Relaxed surfaces of Zr5Te4 (I4/m)

Miller indices refer to the conventional cell with roughly a = 10.8 Å, c = 3.8 Å. A slab's termination, or an adsorbate's site, needn't be the most stable one. Unless it was free, the lattice is the bulk crystal's, which may come from another functional.

A (110) slab with N added as an adsorbate (NTe16Zr20), relaxed in RPBE with the first 18 atoms held:
37
Lattice="7.7945 0 0 1.9486 7.7546 0 0 0 27.9173" pbc="T T F"
Te 1.949 6.008 6.238
Te 5.846 6.008 6.238
Zr 1.949 0.418 6.637
Zr 5.846 0.418 6.637
Te 3.897 2.565 7.028
Te 7.794 2.565 7.028
Zr 3.897 5.188 8.352
Zr 7.794 5.188 8.352
Zr 1.949 7.738 8.868
Zr 5.846 7.738 8.868
Zr 1.949 2.5 9.275
Zr 5.846 2.5 9.275
Te 1.949 5.151 10.58
Te 5.846 5.151 10.58
Zr 3.897 7.278 11.301
Zr 7.794 7.278 11.301
Te 3.897 1.756 11.417
Te 7.794 1.756 11.417
Te 3.873 6.026 13.999
Te 7.825 6.024 13.994
Zr 7.776 0.532 14.064
Zr 3.917 0.492 14.318
Te 1.927 2.65 14.806
Te 5.877 2.714 14.839
Zr 1.938 5.231 16.179
Zr 5.865 5.401 16.16
Zr 1.689 0.069 16.548
N 3.903 0.092 16.536
Zr 6.113 0.085 16.587
Zr 3.895 2.512 17.05
Zr 7.805 2.677 17.081
Te 3.906 5.162 18.403
Te 7.799 5.253 18.461
Zr 5.805 7.427 18.631
Zr 2.015 7.338 18.957
Te 1.936 1.812 19.245
Te 5.875 1.762 19.261
